Relaxed point defects in Y2MgIr2 (P4/mbm)

Each is one defect in a periodic cell, named by the atoms that it adds and removes. Nearby atoms may have rearranged, and its site needn't be the most stable one. Unless it was free, the lattice is the bulk crystal's, which may come from another functional.

One Y vacancy (Ir24Mg12Y23), relaxed in r2SCAN:
59
Lattice="7.3747 7.3747 0 -7.3747 7.3747 0 0 0 11.6843" pbc="T T T"
Mg 0.026 0.03 0.008
Mg -3.68 3.707 0.002
Ir -4.707 6.407 0.018
Mg -3.642 11.079 0.033
Mg -0.002 7.396 0.073
Ir -2.812 8.364 0.05
Ir 1.15 2.964 0.176
Ir -0.781 4.798 0.194
Ir 1.938 5.616 0.988
Y 4.898 6.134 1.838
Y -1.26 2.44 1.891
Y 2.476 8.524 1.875
Y -1.21 9.817 1.893
Y -2.52 6.133 1.958
Y -4.972 8.7 2.037
Y 1.235 12.291 1.973
Ir 1.134 4.162 2.85
Ir 2.645 6.175 3.621
Mg 0.061 7.207 3.737
Ir 0.972 10.016 3.847
Ir -1.146 4.468 3.878
Ir -4.72 6.459 3.915
Ir 4.714 8.208 3.854
Ir -2.703 8.405 3.86
Mg 3.622 10.97 3.881
Mg -3.643 11.053 3.86
Ir -1.007 11.963 3.862
Mg -0.066 14.565 3.88
Y 2.427 8.511 5.736
Y -1.291 2.414 5.833
Y 1.238 4.886 5.838
Y -2.404 6.114 5.83
Y 4.895 6.103 5.791
Y -1.229 9.754 5.849
Y 1.249 12.27 5.847
Y -4.887 8.57 5.899
Ir 0.947 2.711 7.711
Ir -0.953 4.636 7.817
Ir -4.58 6.379 7.791
Ir 2.718 6.394 7.812
Mg 0.014 7.351 7.792
Mg 7.36 7.388 7.782
Ir -2.71 8.31 7.834
Ir 4.628 8.386 7.802
Ir 1.016 10.058 7.771
Mg 3.705 11.038 7.809
Mg -3.684 11.051 7.784
Ir -0.958 12.025 7.779
Y 4.959 6.157 9.713
Y 2.456 8.615 9.749
Y 1.25 12.312 9.692
Y 1.248 4.983 9.755
Y -2.386 6.101 9.834
Y -4.954 8.667 9.772
Y -1.227 9.813 9.762
Y -1.191 2.526 9.862
Ir 4.672 8.365 11.642
Ir 1.024 10.088 11.683
Ir -0.963 12.058 11.65

One Mg vacancy (Ir24Mg11Y24), relaxed in r2SCAN:
59
Lattice="7.3747 7.3747 0 -7.3747 7.3747 0 0 0 11.6843" pbc="T T T"
Ir 1.038 2.856 0
Mg 3.694 3.708 0
Ir -1.053 4.627 0
Ir 2.677 6.31 0
Mg 0.021 7.352 0
Ir 7.215 7.428 0
Ir 4.504 8.276 0
Ir -2.735 8.391 0
Ir 1.112 10.19 0
Mg 3.782 10.911 0
Ir -0.82 12.193 0
Y -5.062 8.521 1.81
Y -1.155 2.302 1.862
Y -2.387 6.161 1.935
Y 4.997 6.169 1.934
Y -1.223 9.823 1.929
Y 1.196 12.375 1.947
Y 1.223 4.95 2.017
Y 2.404 8.6 1.989
Mg -3.672 3.698 3.834
Ir -4.614 6.38 3.808
Mg -3.699 11.037 3.848
Ir 0.996 2.684 3.858
Ir -0.983 4.612 3.89
Ir 2.757 6.397 3.922
Mg -0.013 7.381 3.908
Ir -2.76 8.357 3.86
Ir 4.653 8.379 3.878
Ir 0.961 10.124 3.905
Ir -0.999 11.994 3.884
Mg 0.015 14.733 3.93
Y -1.233 2.421 5.842
Y 1.236 4.923 5.842
Y -2.405 6.133 5.842
Y 4.944 6.134 5.842
Y -4.929 8.629 5.842
Y 2.449 8.629 5.842
Y -1.275 9.789 5.842
Y 1.257 12.309 5.842
Ir 0.996 2.684 7.826
Mg -3.672 3.698 7.849
Ir -0.983 4.612 7.794
Ir 2.757 6.397 7.762
Mg -0.013 7.381 7.775
Ir -2.76 8.357 7.824
Ir 4.653 8.379 7.806
Ir 0.961 10.124 7.779
Mg -3.699 11.037 7.836
Ir -0.999 11.994 7.8
Mg 0.015 14.733 7.754
Ir -4.614 6.38 7.876
Y 1.223 4.95 9.667
Y -2.387 6.161 9.749
Y 4.997 6.169 9.75
Y 2.404 8.6 9.695
Y 1.196 12.375 9.737
Y -1.155 2.302 9.822
Y -1.223 9.823 9.755
Y -5.062 8.521 9.874

One Ir vacancy (Ir23Mg12Y24), relaxed in r2SCAN:
59
Lattice="7.3747 7.3747 0 -7.3747 7.3747 0 0 0 11.6843" pbc="T T T"
Ir 1.07 2.784 0
Ir -0.903 4.757 0
Ir -4.673 6.389 0
Mg -0.148 7.418 0
Ir -2.748 8.315 0
Ir 4.669 8.357 0
Ir 0.922 9.989 0
Mg -3.644 10.914 0
Mg 3.671 11.07 0
Ir -1.073 11.984 0
Mg 0.008 14.733 0
Y -1.24 2.447 1.938
Y 4.955 6.154 1.948
Y 2.467 8.642 1.948
Y 1.229 12.291 1.936
Y 1.194 4.882 2.02
Y -2.457 6.115 1.967
Y -4.947 8.605 1.967
Y -1.244 9.818 1.959
Ir 2.712 6.399 3.816
Ir 0.963 2.699 3.908
Mg 3.691 3.701 3.882
Ir -0.989 4.65 3.908
Ir -4.669 6.393 3.892
Mg 0.013 7.378 3.882
Ir -2.708 8.354 3.894
Ir 4.668 8.355 3.89
Ir 0.999 10.095 3.887
Mg 3.683 11.063 3.888
Ir -0.967 12.061 3.887
Mg 0.001 14.745 3.888
Y -1.249 2.439 5.842
Y 1.248 4.935 5.842
Y 4.946 6.143 5.842
Y -2.447 6.151 5.842
Y -4.911 8.615 5.842
Y 2.455 8.633 5.842
Y -1.237 9.825 5.842
Y 1.243 12.305 5.842
Ir 0.963 2.699 7.777
Mg 3.691 3.701 7.803
Ir -0.989 4.65 7.777
Ir -4.669 6.393 7.792
Mg 0.013 7.378 7.803
Ir -2.708 8.354 7.79
Ir 4.668 8.355 7.794
Ir 0.999 10.095 7.798
Mg 3.683 11.063 7.796
Ir -0.967 12.061 7.798
Mg 0.001 14.745 7.796
Ir 2.712 6.399 7.869
Y -1.24 2.447 9.746
Y 1.194 4.882 9.665
Y -2.457 6.115 9.717
Y 4.955 6.154 9.737
Y -4.947 8.605 9.717
Y 2.467 8.642 9.737
Y -1.244 9.818 9.725
Y 1.229 12.291 9.748
